RbGaP (C2/m)

This crystal was built from RbInP (C2/m; itself a constructed crystal) by replacing In by Ga.

Method
r2SCAN: meta-GGA DFT (VASP), gave the structure
HSE06: hybrid DFT (VASP), at the r2SCAN geometry
PBEsol: plane-wave DFT (VASP), relaxed for itself
PET-MAD-S 1.6: machine-learned potential, relaxed for itself

Computing times, on virtual CPUs of a shared Intel Xeon server
Method | k-points | One run
r2SCAN (VASP) | 7×7×4 | not given
PBEsol (VASP) | 7×7×4 | not given
SCAN (GPAW) | 7×7×4 | 6.9 min on 2 CPUs
HLE17 (VASP) | 7×7×4 | not given
HSE06 (VASP) | 4×4×2 | not given
MN12-SX (VASP) | 4×4×2 | not given
PET-MAD-S 1.6 | n/a | under 1 s on 1 CPU
One run is the wall time to compute the 6-atom cell from scratch, at fixed geometry with those k-points, plus any analysis of its bands, orbitals and charges, which differs between methods.

The formation energy's elemental references include orthorhombic P.

Properties
Property | Method and value
Band gap (eV) | r2SCAN gives 0.76, HSE06 gives 1.05, PBEsol gives 0.46
Formation energy (eV/atom) | r2SCAN gives −0.496, PBEsol gives −0.395, PET-MAD-S 1.6 gives −0.514
Volume per atom (Å³) | r2SCAN gives 25.56, PBEsol gives 24.81, PET-MAD-S 1.6 gives 25.49
Bulk modulus (GPa) | r2SCAN gives 30, PBEsol gives 30, PET-MAD-S 1.6 gives 32
Harmonic-mean electron mass (m_e) | r2SCAN gives 0.249, PBEsol gives 0.218
Harmonic-mean hole mass (m_e) | r2SCAN gives 0.43, PBEsol gives 0.41

In r2SCAN the gap is indirect; the valence edge is mainly P p and Ga p.

Stability
At 0 K, PBEsol finds no imaginary vibration at the zone centre.

Structure
The crystal is monoclinic (C2/m). Its primitive cell in POSCAR format:
RbGaP
1.0
5.3255 -1.9908 -0.0303
5.3255 1.9908 -0.0303
-4.1534 0 7.2555
P Rb Ga
2 2 2
Direct
0.2855 0.2855 0.1998
0.7145 0.7145 0.8002
0.0682 0.0682 0.3571
0.9318 0.9318 0.6429
0.3587 0.3587 0.9596
0.6413 0.6413 0.0404